Relaxed structures from a DFT study of SiH2(NHtBu)2 adsorbed on fluorinated β-Ga2O3(010), with 2.9 terminal F and 8.7 bridging F per nm²

They can include metastable forms and reference structures, such as a clean host or a free molecule. Learned potentials proposed many of the starting structures, and made any amorphous part.

A slab (C8F48Ga72H22N2O84Si), relaxed in r2SCAN+rVV10 with the first 72 atoms held:
237
Lattice="14.7104 0 0 -4.4115 14.0154 0 0 0 34" pbc="T T F"
F 13.488 1.44 5
F 4.675 3.244 5.003
F 2.211 6.112 5
F 8.108 7.915 5.003
F 5.643 10.784 5
F -3.169 12.587 5.003
F 7.36 0.002 5.186
F 10.793 4.674 5.186
F -0.485 9.345 5.186
F 9.076 2.338 5.371
F -2.201 7.009 5.371
F 1.232 11.681 5.371
Ga 7.438 1.64 6.223
Ga 10.717 3.036 6.223
Ga 10.871 6.312 6.223
Ga -0.56 7.708 6.223
Ga -0.407 10.984 6.223
Ga 2.873 12.38 6.223
O 5.654 1.234 6.608
F 10.861 1.157 6.645
F 0.913 1.261 6.573
Ga 13.829 2.127 6.566
Ga 4.328 2.552 6.566
F 2.534 3.415 6.571
O 12.501 3.443 6.608
F 7.294 3.521 6.646
F -0.417 5.828 6.645
F 4.346 5.933 6.573
O 9.086 5.906 6.608
Ga 2.551 6.799 6.566
Ga 7.761 7.224 6.566
O 1.223 8.115 6.608
F 5.967 8.087 6.571
F 10.727 8.192 6.646
F 3.016 10.5 6.645
O -2.191 10.578 6.608
F 7.779 10.605 6.573
Ga 5.984 11.471 6.566
Ga -3.517 11.896 6.566
O 4.656 12.787 6.608
F 9.4 12.759 6.571
F -0.55 12.864 6.646
O 8.216 1.153 7.832
O 9.938 3.523 7.832
O 11.649 5.825 7.832
O -1.339 8.194 7.832
O 0.372 10.496 7.832
O 2.094 12.866 7.832
Ga 9.756 0.036 7.893
O 3.457 1.29 7.922
O -0.012 3.388 7.92
Ga 8.399 4.641 7.893
Ga 13.189 4.707 7.893
O 6.89 5.962 7.922
O 3.421 8.059 7.92
Ga -2.879 9.313 7.893
Ga 1.912 9.379 7.893
O 10.323 10.633 7.922
O 6.854 12.731 7.92
Ga 0.554 13.985 7.893
Ga 1.768 0.598 8.054
O 13.315 1.168 8.084
O 4.841 3.509 8.086
Ga 1.677 4.079 8.053
Ga 5.201 5.27 8.054
O 2.037 5.84 8.084
O 8.274 8.181 8.086
Ga 5.11 8.751 8.053
Ga 8.634 9.941 8.054
O 5.47 10.512 8.084
O -3.004 12.853 8.086
Ga 8.543 13.423 8.053
Ga 7.367 1.824 9.321
Ga 10.794 2.846 9.325
Ga 10.796 6.504 9.319
Ga -0.488 7.52 9.323
Ga -0.489 11.172 9.319
Ga 2.963 12.189 9.31
O 10.552 1.032 9.39
O 7.603 3.641 9.364
O -0.729 5.705 9.377
O 11.035 8.318 9.377
O 2.711 10.376 9.371
O -0.248 12.987 9.373
O 5.63 1.15 9.466
O 12.53 3.519 9.472
O 9.057 5.824 9.466
O 1.25 8.198 9.467
O -2.226 10.5 9.469
O 4.697 12.87 9.471
O 0.963 1.204 9.585
Ga 14.016 2.174 9.569
Ga 4.134 2.487 9.554
O 2.489 3.481 9.586
O 4.385 5.875 9.584
Ga 2.737 6.859 9.558
Ga 7.563 7.165 9.556
O 5.918 8.154 9.588
O 7.818 10.542 9.584
Ga 6.179 11.537 9.564
Ga -3.725 11.84 9.569
O 9.34 12.831 9.615
O 2.189 12.878 10.844
Ga 9.792 0.152 10.924
O 8.146 1.143 10.86
O 10.024 3.52 10.875
Ga 8.383 4.528 10.869
Ga -1.506 4.819 10.895
O 11.552 5.803 10.856
O -1.253 8.201 10.864
Ga -2.896 9.209 10.896
Ga 1.919 9.499 10.884
O 0.277 10.491 10.863
Ga 0.544 13.864 10.884
O 3.471 1.185 10.979
O -0.022 3.488 10.983
O 6.884 5.866 10.975
O 3.409 8.163 10.982
O 10.319 10.54 10.991
O 6.863 12.835 11.007
Ga 1.729 0.512 11.124
O 13.258 1.29 11.089
O 4.917 3.371 11.063
Ga 1.714 4.162 11.124
Ga 5.147 5.186 11.122
O 1.95 5.982 11.076
O 8.35 8.04 11.074
Ga 5.147 8.847 11.124
Ga 8.589 9.858 11.12
O 5.389 10.661 11.08
O -2.96 12.718 11.088
Ga 8.615 13.489 11.214
O 7.628 3.517 12.313
Ga 7.317 1.751 12.373
Ga 10.836 2.931 12.412
O -0.82 5.841 12.387
Ga 10.729 6.414 12.378
Ga -0.449 7.599 12.399
O 11.109 8.166 12.362
O 2.626 10.513 12.363
Ga -0.538 11.094 12.397
Ga 3.004 12.268 12.366
O -0.132 12.845 12.375
O 5.642 1.052 12.518
O 10.46 1.177 12.454
Ga 4.12 2.379 12.542
O 12.518 3.617 12.535
O 9.04 5.719 12.511
Ga 7.533 7.045 12.539
O 1.238 8.299 12.533
O -2.213 10.379 12.517
O 4.673 12.985 12.525
O 0.925 1.215 12.613
Ga -0.649 2.279 12.573
O 2.595 3.515 12.608
O 4.295 5.87 12.609
Ga 2.752 6.982 12.55
O 5.992 8.148 12.607
O 7.719 10.497 12.612
Ga 6.2 11.653 12.571
Ga 10.981 11.735 12.605
O 9.427 12.835 12.758
F -2.538 12.807 13.745
O 3.476 1.12 13.846
F 13.015 1.177 13.762
F 5.197 3.505 13.777
O 0.03 3.576 13.833
Ga 8.123 4.463 13.833
F 1.648 5.873 13.82
F 8.655 8.124 13.82
O 3.43 8.238 13.85
O 10.31 10.428 13.845
F 5.075 10.517 13.791
F 8.175 1.118 13.876
F 9.877 3.589 13.873
Ga -1.335 4.842 13.882
F 11.57 5.725 13.854
O 6.851 5.801 13.862
F -1.29 8.26 13.894
Ga 11.627 9.121 13.88
Ga 2.109 9.558 13.877
F 0.323 10.435 13.886
F 2.174 12.94 13.862
O 6.849 12.902 13.856
Ga 0.385 13.822 13.878
Ga 9.933 0.187 13.96
Ga 1.713 0.73 14.229
Ga 1.813 3.996 14.214
Ga 5.055 5.376 14.221
Ga 5.216 8.627 14.221
Ga 8.514 9.984 14.202
Ga 8.636 13.312 14.421
F 0.286 0.094 15.143
F 3.456 4.718 15.089
F 6.802 9.239 15.079
F 7.523 3.538 15.232
H 4.086 12.614 15.226
F 1.832 2.439 15.266
H 11.715 2.642 15.266
F 5.119 6.985 15.276
F 8.47 11.447 15.3
F 11.285 8.399 15.439
F -1.14 5.439 15.514
F 2.447 10.242 15.454
F 0.175 13.242 15.512
H 10.147 5.653 15.65
N 10.137 0.687 15.889
H 7.369 0.843 15.928
H 11.012 0.134 16.018
H 5.519 12.043 16.121
F 8.235 13.869 16.07
H 8.446 5.678 16.236
C 4.565 12.566 16.213
Si 10.893 2.275 16.455
H 8.798 3.264 16.472
C 9.5 5.75 16.525
H 3.886 11.963 16.816
C 4.733 13.955 16.812
C 7.8 0.646 16.907
H 9.66 6.755 16.921
N 9.684 3.333 16.962
H 11.99 4.804 17.204
H 7.883 1.587 17.448
H 2.698 14.013 17.448
H 11.822 1.928 17.541
C 9.844 4.676 17.565
C 11.281 4.864 18.035
H 6.356 13.378 18.145
C 5.372 13.848 18.194
H 7.853 4.613 18.418
H 11.4 5.853 18.48
H 9.882 0.813 18.662
C 8.88 4.787 18.747
H 11.547 4.12 18.789
H 4.73 13.238 18.831
H 8.931 5.78 19.197
H 9.126 4.044 19.508

A slab (C8F48Ga72H22N2O84Si), relaxed in r2SCAN+rVV10 with the first 72 atoms held:
237
Lattice="14.7104 0 0 -4.4115 14.0154 0 0 0 34" pbc="T T F"
F 13.488 1.44 5
F 4.675 3.244 5.003
F 2.211 6.112 5
F 8.108 7.915 5.003
F 5.643 10.784 5
F -3.169 12.587 5.003
F 7.36 0.002 5.186
F 10.793 4.674 5.186
F -0.485 9.345 5.186
F 9.076 2.338 5.371
F -2.201 7.009 5.371
F 1.232 11.681 5.371
Ga 7.438 1.64 6.223
Ga 10.717 3.036 6.223
Ga 10.871 6.312 6.223
Ga -0.56 7.708 6.223
Ga -0.407 10.984 6.223
Ga 2.873 12.38 6.223
O 5.654 1.234 6.608
F 10.861 1.157 6.645
F 0.913 1.261 6.573
Ga 13.829 2.127 6.566
Ga 4.328 2.552 6.566
F 2.534 3.415 6.571
O 12.501 3.443 6.608
F 7.294 3.521 6.646
F -0.417 5.828 6.645
F 4.346 5.933 6.573
O 9.086 5.906 6.608
Ga 2.551 6.799 6.566
Ga 7.761 7.224 6.566
O 1.223 8.115 6.608
F 5.967 8.087 6.571
F 10.727 8.192 6.646
F 3.016 10.5 6.645
O -2.191 10.578 6.608
F 7.779 10.605 6.573
Ga 5.984 11.471 6.566
Ga -3.517 11.896 6.566
O 4.656 12.787 6.608
F 9.4 12.759 6.571
F -0.55 12.864 6.646
O 8.216 1.153 7.832
O 9.938 3.523 7.832
O 11.649 5.825 7.832
O -1.339 8.194 7.832
O 0.372 10.496 7.832
O 2.094 12.866 7.832
Ga 9.756 0.036 7.893
O 3.457 1.29 7.922
O -0.012 3.388 7.92
Ga 8.399 4.641 7.893
Ga 13.189 4.707 7.893
O 6.89 5.962 7.922
O 3.421 8.059 7.92
Ga -2.879 9.313 7.893
Ga 1.912 9.379 7.893
O 10.323 10.633 7.922
O 6.854 12.731 7.92
Ga 0.554 13.985 7.893
Ga 1.768 0.598 8.054
O 13.315 1.168 8.084
O 4.841 3.509 8.086
Ga 1.677 4.079 8.053
Ga 5.201 5.27 8.054
O 2.037 5.84 8.084
O 8.274 8.181 8.086
Ga 5.11 8.751 8.053
Ga 8.634 9.941 8.054
O 5.47 10.512 8.084
O -3.004 12.853 8.086
Ga 8.543 13.423 8.053
Ga 10.77 2.846 9.332
Ga 10.79 6.506 9.323
Ga -0.476 7.515 9.311
Ga -0.478 11.18 9.316
Ga 2.95 12.182 9.314
O 10.507 1.035 9.396
Ga 7.403 1.805 9.402
O 7.602 3.64 9.379
O -0.749 5.704 9.379
O 11.03 8.321 9.373
O 2.735 10.365 9.366
O -0.226 12.989 9.378
O 5.644 1.145 9.472
Ga 14.01 2.193 9.549
Ga 4.148 2.485 9.546
O 12.507 3.53 9.465
O 9.042 5.835 9.493
O 1.259 8.193 9.461
O -2.211 10.493 9.454
Ga -3.703 11.83 9.548
O 4.686 12.852 9.483
O 0.951 1.208 9.578
O 2.488 3.47 9.578
O 4.393 5.861 9.592
Ga 2.748 6.854 9.554
Ga 7.566 7.174 9.557
O 5.915 8.13 9.588
O 7.848 10.542 9.601
Ga 6.188 11.515 9.578
O 9.371 12.825 9.574
O -1.254 8.191 10.846
O 0.32 10.487 10.838
Ga 9.725 0.129 10.919
O 10.011 3.554 10.876
Ga 8.351 4.527 10.9
Ga 13.157 4.829 10.89
O 11.51 5.838 10.893
Ga -2.88 9.205 10.882
Ga 1.954 9.487 10.879
O 2.208 12.867 10.864
Ga 0.584 13.876 10.89
O 3.471 1.179 10.961
O 8.108 1.2 11.013
O -0.042 3.488 10.966
O 6.885 5.894 11.048
O 3.421 8.13 10.982
O 10.352 10.555 10.987
O -2.879 12.72 11.041
O 6.867 12.803 10.97
Ga 1.726 0.523 11.107
O 13.216 1.306 11.053
O 4.907 3.358 11.069
Ga 1.699 4.154 11.104
Ga 5.157 5.167 11.13
O 1.933 5.969 11.053
O 8.351 8.079 11.063
O 5.502 10.564 11.108
Ga 8.583 13.5 11.104
Ga 5.169 8.77 11.165
Ga 8.614 9.893 11.165
O 10.519 1.131 12.359
Ga 10.825 2.898 12.379
O 7.659 3.639 12.389
O -0.795 5.827 12.359
Ga 10.664 6.462 12.412
Ga -0.444 7.587 12.368
O 11.091 8.212 12.37
O 2.671 10.493 12.361
Ga -0.479 11.106 12.363
Ga 3.026 12.269 12.395
O -0.151 12.867 12.359
Ga -0.689 2.299 12.511
Ga 4.065 2.328 12.509
O 12.493 3.629 12.497
Ga 2.718 6.928 12.544
Ga 7.589 7.136 12.548
O 1.232 8.288 12.504
O -2.144 10.376 12.46
Ga -3.653 11.76 12.519
O 4.754 12.839 12.483
O 5.645 1.062 12.57
O 0.856 1.185 12.587
O 2.519 3.446 12.585
O 4.262 5.798 12.61
Ga 6.263 11.57 12.587
O 9.493 12.87 12.579
Ga 7.316 1.859 12.668
O 8.973 5.802 12.704
O 5.96 8.053 12.686
O 7.862 10.535 12.732
F 8.224 0.685 13.813
O 3.409 1.104 13.824
F 12.91 1.24 13.794
F 5.106 3.447 13.756
O -0.07 3.529 13.837
F 1.68 5.784 13.798
F 11.592 5.76 13.826
O 3.379 8.195 13.811
F 8.519 8.238 13.809
F -2.568 12.833 13.782
O 6.943 12.867 13.838
Ga 10.036 0.133 13.859
F 9.957 3.487 13.896
Ga -1.357 4.875 13.858
F -1.254 8.248 13.883
Ga 11.721 9.152 13.857
Ga 2.085 9.539 13.852
F 0.327 10.431 13.871
F 5.303 10.396 13.889
O 10.512 10.559 13.871
F 2.101 12.818 13.871
Ga 0.368 13.837 13.878
Ga 8.181 4.352 14.087
Ga 1.643 0.681 14.199
Ga 1.694 3.851 14.204
Ga 8.717 13.418 14.173
Ga 4.764 5.179 14.268
O 6.664 5.812 14.339
Ga 5.099 8.488 14.319
Ga 8.796 10.227 14.339
F 7.296 2.706 14.562
F 0.049 0.084 15.045
F 3.221 4.241 15.153
F 1.59 2.231 15.276
F 8.849 11.986 15.29
F 10.41 0.881 15.406
F 4.314 6.434 15.418
F 11.284 8.4 15.378
F -1.053 5.517 15.455
F 2.417 10.154 15.457
F 0.093 13.239 15.494
H 6.989 8.775 15.73
H 10.994 4.627 15.759
Si 7.127 6.382 15.937
N 6.158 8.184 15.852
F 8.376 9.661 15.946
N 8.191 4.765 16.013
H 8.354 7.179 16.062
H 10.463 6.26 16.204
H 7.535 4.02 16.261
H 4.59 10.469 16.271
H 9.732 2.592 16.441
C 10.582 5.236 16.56
H 6.306 10.754 16.67
H 3.496 8.289 16.812
H 6.218 5.914 16.996
C 5.386 10.259 16.987
C 9.286 4.628 17.059
C 5.591 8.756 17.172
C 9.468 3.143 17.342
H 11.316 5.252 17.367
C 4.269 8.114 17.561
H 4.36 7.043 17.726
H 8.554 2.707 17.757
H 5.078 10.696 17.938
H 7.602 8.934 18.004
H 10.267 2.999 18.072
H 8.782 6.418 18.21
C 8.833 5.335 18.339
C 6.628 8.525 18.275
H 6.733 7.467 18.516
H 3.933 8.581 18.49
H 7.862 4.968 18.68
H 9.561 5.135 19.126
H 6.288 9.03 19.18

A slab (C8F48Ga72H22N2O84Si), relaxed in r2SCAN+rVV10 with the first 72 atoms held:
237
Lattice="14.7104 0 0 -4.4115 14.0154 0 0 0 34" pbc="T T F"
F 13.488 1.44 5
F 4.675 3.244 5.003
F 2.211 6.112 5
F 8.108 7.915 5.003
F 5.643 10.784 5
F -3.169 12.587 5.003
F 7.36 0.002 5.186
F 10.793 4.674 5.186
F -0.485 9.345 5.186
F 9.076 2.338 5.371
F -2.201 7.009 5.371
F 1.232 11.681 5.371
Ga 7.438 1.64 6.223
Ga 10.717 3.036 6.223
Ga 10.871 6.312 6.223
Ga -0.56 7.708 6.223
Ga -0.407 10.984 6.223
Ga 2.873 12.38 6.223
O 5.654 1.234 6.608
F 10.861 1.157 6.645
F 0.913 1.261 6.573
Ga 13.829 2.127 6.566
Ga 4.328 2.552 6.566
F 2.534 3.415 6.571
O 12.501 3.443 6.608
F 7.294 3.521 6.646
F -0.417 5.828 6.645
F 4.346 5.933 6.573
O 9.086 5.906 6.608
Ga 2.551 6.799 6.566
Ga 7.761 7.224 6.566
O 1.223 8.115 6.608
F 5.967 8.087 6.571
F 10.727 8.192 6.646
F 3.016 10.5 6.645
O -2.191 10.578 6.608
F 7.779 10.605 6.573
Ga 5.984 11.471 6.566
Ga -3.517 11.896 6.566
O 4.656 12.787 6.608
F 9.4 12.759 6.571
F -0.55 12.864 6.646
O 8.216 1.153 7.832
O 9.938 3.523 7.832
O 11.649 5.825 7.832
O -1.339 8.194 7.832
O 0.372 10.496 7.832
O 2.094 12.866 7.832
Ga 9.756 0.036 7.893
O 3.457 1.29 7.922
O -0.012 3.388 7.92
Ga 8.399 4.641 7.893
Ga 13.189 4.707 7.893
O 6.89 5.962 7.922
O 3.421 8.059 7.92
Ga -2.879 9.313 7.893
Ga 1.912 9.379 7.893
O 10.323 10.633 7.922
O 6.854 12.731 7.92
Ga 0.554 13.985 7.893
Ga 1.768 0.598 8.054
O 13.315 1.168 8.084
O 4.841 3.509 8.086
Ga 1.677 4.079 8.053
Ga 5.201 5.27 8.054
O 2.037 5.84 8.084
O 8.274 8.181 8.086
Ga 5.11 8.751 8.053
Ga 8.634 9.941 8.054
O 5.47 10.512 8.084
O -3.004 12.853 8.086
Ga 8.543 13.423 8.053
Ga 7.355 1.831 9.32
Ga 10.8 2.846 9.312
Ga 10.795 6.501 9.314
Ga -0.471 7.508 9.306
Ga -0.476 11.171 9.325
Ga 2.939 12.195 9.329
O 10.548 1.034 9.372
O 7.598 3.647 9.376
O -0.707 5.692 9.38
O 11.033 8.315 9.366
O 2.701 10.378 9.382
O -0.24 12.986 9.376
O 5.617 1.161 9.475
O 12.539 3.52 9.469
O 9.061 5.824 9.467
O 1.261 8.184 9.474
O -2.218 10.495 9.466
O 4.677 12.875 9.465
O 0.951 1.193 9.589
Ga -0.688 2.184 9.564
Ga 4.126 2.502 9.577
O 2.474 3.481 9.602
O 4.406 5.868 9.605
Ga 2.753 6.845 9.575
Ga 7.567 7.157 9.556
O 5.929 8.154 9.581
O 7.815 10.549 9.58
Ga 6.167 11.536 9.554
Ga -3.708 11.838 9.557
O 9.353 12.821 9.584
O 10.03 3.539 10.847
O 11.596 5.816 10.842
O -1.254 8.182 10.846
Ga 9.753 0.159 10.886
O 8.116 1.162 10.871
Ga 8.379 4.525 10.892
Ga -1.482 4.807 10.903
Ga -2.889 9.198 10.873
Ga 1.938 9.488 10.905
O 0.277 10.473 10.866
O 2.174 12.885 10.868
Ga 0.525 13.88 10.898
O 3.453 1.191 10.989
O -0.008 3.471 11.012
O 6.899 5.868 10.993
O 3.428 8.157 10.985
O 10.32 10.532 10.974
O 6.839 12.837 10.975
Ga 1.72 0.515 11.132
O 13.222 1.306 11.076
O 4.871 3.387 11.107
O 2.015 5.958 11.107
O 8.364 8.046 11.062
Ga 5.156 8.84 11.114
Ga 8.579 9.863 11.116
O 5.377 10.662 11.07
O -2.932 12.709 11.081
Ga 8.581 13.505 11.12
Ga 1.736 4.147 11.18
Ga 5.155 5.196 11.176
Ga 10.757 6.422 12.345
O 11.072 8.185 12.329
O 10.484 1.174 12.351
Ga 7.297 1.759 12.405
Ga 10.866 2.927 12.357
O 7.676 3.518 12.39
O -0.751 5.831 12.402
Ga -0.402 7.597 12.351
O 2.608 10.525 12.4
Ga -0.541 11.088 12.393
Ga 2.978 12.283 12.406
O -0.169 12.845 12.372
O 5.615 1.063 12.548
O 12.536 3.646 12.52
O 9.091 5.72 12.496
Ga 7.571 7.077 12.546
O 1.27 8.291 12.506
O -2.23 10.378 12.506
Ga 6.186 11.668 12.533
Ga 10.956 11.694 12.535
O 4.665 12.992 12.516
O 0.83 1.117 12.632
Ga -0.686 2.273 12.575
Ga 4.094 2.403 12.619
Ga 2.806 6.943 12.608
O 6.043 8.218 12.6
O 7.731 10.55 12.598
O 9.411 12.795 12.602
O 2.498 3.437 12.699
O 4.383 5.884 12.706
F 12.925 1.17 13.806
F 5.149 3.527 13.816
F 10.024 3.592 13.843
F 1.783 5.835 13.823
F 11.631 5.797 13.844
F -1.346 8.233 13.806
F 8.668 8.179 13.801
O 3.471 8.262 13.847
Ga 11.593 9.125 13.845
F 5.057 10.604 13.813
F -2.61 12.728 13.82
O 6.842 12.909 13.848
Ga 9.957 0.235 13.872
O 3.392 1.092 13.855
F 8.176 1.106 13.888
O -0.059 3.517 13.923
Ga 8.258 4.49 13.874
Ga -1.28 4.899 13.922
O 6.975 5.834 13.859
Ga 2.092 9.52 13.894
F 0.279 10.385 13.871
O 10.299 10.444 13.873
F 2.139 12.954 13.894
Ga 0.331 13.821 13.889
Ga 1.616 0.538 14.218
Ga 5.256 8.757 14.192
Ga 8.499 10.064 14.215
Ga 8.623 13.271 14.22
Ga 5.245 5.496 14.335
Ga 1.725 3.783 14.377
H 0.569 7.612 14.878
F 6.915 9.493 15.067
F 10.187 13.762 15.081
H 12.225 3.436 15.341
F 5.444 7.329 15.294
F 8.535 11.646 15.276
F 10.338 0.957 15.422
F 1.367 1.83 15.423
F 11.377 8.28 15.383
F -0.002 13.087 15.44
F 8.068 3.928 15.516
F 2.28 10.09 15.536
H -1.909 6.502 15.587
H 2.385 4.064 15.693
N -1.143 5.821 15.714
F 4.342 5.115 15.778
H 11.048 4.67 15.882
C 11.885 4.048 16.193
Si 0.227 7.009 16.165
H 2.285 6.068 16.319
H -0.265 3.247 16.469
C 13.02 4.854 16.808
H 11.509 3.32 16.912
N 1.581 6.438 16.953
F -0.591 8.064 17.014
C -0.595 3.907 17.272
H 4.003 7.494 17.375
H 11.73 6.415 17.594
H 0.268 4.44 17.663
H 2.78 8.72 17.752
H 3.626 5.074 18
C 12.472 5.699 17.953
H -1.003 3.277 18.063
C 3.251 7.801 18.105
C 2.211 6.694 18.283
H -1.454 6.25 18.468
H 11.989 5.04 18.676
C 2.893 5.404 18.737
H 2.164 4.604 18.885
H 0.664 8.037 19.034
H 3.757 8.004 19.052
C 1.167 7.111 19.31
H 0.422 6.325 19.453
H 3.41 5.572 19.683
H 1.662 7.27 20.268

A slab (C8F48Ga72H22N2O84Si), relaxed in r2SCAN+rVV10 with the first 72 atoms held:
237
Lattice="14.7104 0 0 -4.4115 14.0154 0 0 0 34" pbc="T T F"
F 13.488 1.44 5
F 4.675 3.244 5.003
F 2.211 6.112 5
F 8.108 7.915 5.003
F 5.643 10.784 5
F -3.169 12.587 5.003
F 7.36 0.002 5.186
F 10.793 4.674 5.186
F -0.485 9.345 5.186
F 9.076 2.338 5.371
F -2.201 7.009 5.371
F 1.232 11.681 5.371
Ga 7.438 1.64 6.223
Ga 10.717 3.036 6.223
Ga 10.871 6.312 6.223
Ga -0.56 7.708 6.223
Ga -0.407 10.984 6.223
Ga 2.873 12.38 6.223
O 5.654 1.234 6.608
F 10.861 1.157 6.645
F 0.913 1.261 6.573
Ga 13.829 2.127 6.566
Ga 4.328 2.552 6.566
F 2.534 3.415 6.571
O 12.501 3.443 6.608
F 7.294 3.521 6.646
F -0.417 5.828 6.645
F 4.346 5.933 6.573
O 9.086 5.906 6.608
Ga 2.551 6.799 6.566
Ga 7.761 7.224 6.566
O 1.223 8.115 6.608
F 5.967 8.087 6.571
F 10.727 8.192 6.646
F 3.016 10.5 6.645
O -2.191 10.578 6.608
F 7.779 10.605 6.573
Ga 5.984 11.471 6.566
Ga -3.517 11.896 6.566
O 4.656 12.787 6.608
F 9.4 12.759 6.571
F -0.55 12.864 6.646
O 8.216 1.153 7.832
O 9.938 3.523 7.832
O 11.649 5.825 7.832
O -1.339 8.194 7.832
O 0.372 10.496 7.832
O 2.094 12.866 7.832
Ga 9.756 0.036 7.893
O 3.457 1.29 7.922
O -0.012 3.388 7.92
Ga 8.399 4.641 7.893
Ga 13.189 4.707 7.893
O 6.89 5.962 7.922
O 3.421 8.059 7.92
Ga -2.879 9.313 7.893
Ga 1.912 9.379 7.893
O 10.323 10.633 7.922
O 6.854 12.731 7.92
Ga 0.554 13.985 7.893
Ga 1.768 0.598 8.054
O 13.315 1.168 8.084
O 4.841 3.509 8.086
Ga 1.677 4.079 8.053
Ga 5.201 5.27 8.054
O 2.037 5.84 8.084
O 8.274 8.181 8.086
Ga 5.11 8.751 8.053
Ga 8.634 9.941 8.054
O 5.47 10.512 8.084
O -3.004 12.853 8.086
Ga 8.543 13.423 8.053
Ga 7.354 1.831 9.319
Ga 10.802 2.844 9.309
Ga 10.792 6.501 9.31
Ga -0.473 7.513 9.314
Ga -0.477 11.173 9.323
Ga 2.938 12.193 9.33
O 10.55 1.032 9.371
O 7.595 3.647 9.375
O -0.711 5.696 9.383
O 11.033 8.315 9.367
O 2.701 10.377 9.383
O -0.24 12.987 9.377
O 5.617 1.16 9.474
O 12.54 3.521 9.47
O 9.059 5.823 9.465
O 1.26 8.187 9.471
O -2.219 10.495 9.467
O 4.676 12.874 9.464
O 0.949 1.191 9.589
Ga -0.687 2.186 9.564
Ga 4.124 2.502 9.576
O 2.47 3.476 9.603
O 4.41 5.869 9.605
Ga 2.756 6.846 9.569
Ga 7.564 7.155 9.555
O 5.93 8.157 9.581
O 7.816 10.55 9.58
Ga 6.167 11.536 9.553
Ga -3.709 11.839 9.558
O 9.353 12.822 9.586
O 10.027 3.536 10.84
O 11.59 5.814 10.838
Ga 9.75 0.154 10.883
O 8.116 1.162 10.87
Ga 8.376 4.524 10.891
Ga -1.483 4.812 10.904
O -1.254 8.181 10.861
Ga -2.887 9.198 10.87
Ga 1.933 9.486 10.905
O 0.273 10.472 10.861
O 2.176 12.881 10.872
Ga 0.528 13.88 10.9
O 3.452 1.189 10.989
O -0.007 3.479 11.018
O 6.896 5.868 10.991
O 3.429 8.156 10.983
O 10.322 10.532 10.978
O 6.839 12.835 10.975
Ga 1.721 0.517 11.133
O 13.223 1.311 11.078
O 4.866 3.386 11.102
O 2.019 5.957 11.089
O 8.364 8.046 11.061
Ga 5.155 8.842 11.114
Ga 8.58 9.862 11.115
O 5.376 10.663 11.07
O -2.93 12.71 11.083
Ga 8.578 13.509 11.121
Ga 1.744 4.148 11.186
Ga 5.153 5.195 11.181
O 10.485 1.164 12.348
Ga 10.862 2.917 12.345
Ga 10.748 6.421 12.335
O 11.072 8.183 12.329
Ga 7.294 1.76 12.403
O 7.675 3.518 12.391
O -0.792 5.839 12.422
Ga -0.408 7.597 12.379
O 2.593 10.517 12.404
Ga -0.537 11.084 12.389
Ga 2.976 12.271 12.411
O -0.168 12.839 12.375
O 5.617 1.053 12.537
O 12.528 3.644 12.519
O 9.085 5.719 12.488
Ga 7.565 7.075 12.543
O 1.263 8.29 12.497
O -2.228 10.377 12.514
Ga 6.185 11.666 12.534
Ga 10.958 11.703 12.538
O 4.662 12.986 12.52
O 0.829 1.122 12.631
Ga -0.681 2.282 12.575
Ga 4.095 2.403 12.621
Ga 2.809 6.943 12.593
O 6.041 8.219 12.6
O 7.733 10.552 12.597
O 9.411 12.801 12.603
O 2.497 3.433 12.713
O 4.383 5.877 12.716
F 1.75 5.805 13.718
F 12.921 1.178 13.804
F 5.173 3.505 13.786
F 10.014 3.573 13.826
F -1.371 8.21 13.844
F 8.674 8.182 13.796
O 3.465 8.257 13.839
Ga 11.59 9.133 13.832
F 5.063 10.597 13.811
F -2.619 12.744 13.828
O 6.844 12.909 13.849
Ga 9.952 0.229 13.869
O 3.402 1.087 13.853
F 8.175 1.11 13.887
O -0.066 3.53 13.927
Ga 8.257 4.496 13.872
Ga -1.319 4.882 13.924
O 6.973 5.838 13.857
F 11.582 5.783 13.853
Ga 2.077 9.494 13.899
F 0.265 10.362 13.872
O 10.3 10.451 13.876
F 2.141 12.957 13.896
Ga 0.337 13.819 13.886
Ga 1.623 0.565 14.219
Ga 5.247 8.748 14.192
Ga 8.495 10.064 14.213
Ga 8.624 13.278 14.22
Ga 1.722 3.869 14.376
Ga 5.246 5.492 14.353
F 6.917 9.481 15.068
F 10.181 13.787 15.089
F 0.723 7.574 15.175
H 12.209 3.323 15.263
F 5.413 7.317 15.296
F 8.539 11.647 15.277
F 10.329 0.944 15.426
F 1.402 1.862 15.422
F 11.308 8.315 15.394
F 0.008 13.089 15.444
F 8.141 3.988 15.538
F 2.332 10.186 15.49
H 12.551 6.329 15.63
H 2.285 4.218 15.728
F 4.444 4.997 15.809
N -1.315 5.758 15.769
H 10.974 4.453 15.89
C 11.845 3.856 16.154
H -0.256 3.187 16.341
H -0.143 10.599 16.279
Si -0.127 7.008 16.418
H 11.511 3.062 16.822
C 12.941 4.676 16.815
H -2.016 8.29 16.782
H -1.846 10.706 16.784
N -1.076 8.169 17.146
C -0.814 10.604 17.137
C -0.608 3.771 17.189
H 0.862 6.334 17.256
H 1.461 9.117 17.506
H 0.232 4.313 17.621
H -0.579 11.491 17.729
H 11.58 6.08 17.776
H -0.965 3.065 17.939
C 12.371 5.376 18.044
C -0.655 9.332 17.966
C 0.802 9.156 18.378
H -1.577 5.916 18.604
H 11.94 4.617 18.697
H -2.603 9.474 18.908
H 0.939 8.256 18.983
H 1.119 10.012 18.975
C -1.554 9.385 19.201
H -1.44 8.481 19.801
H -1.302 10.248 19.82
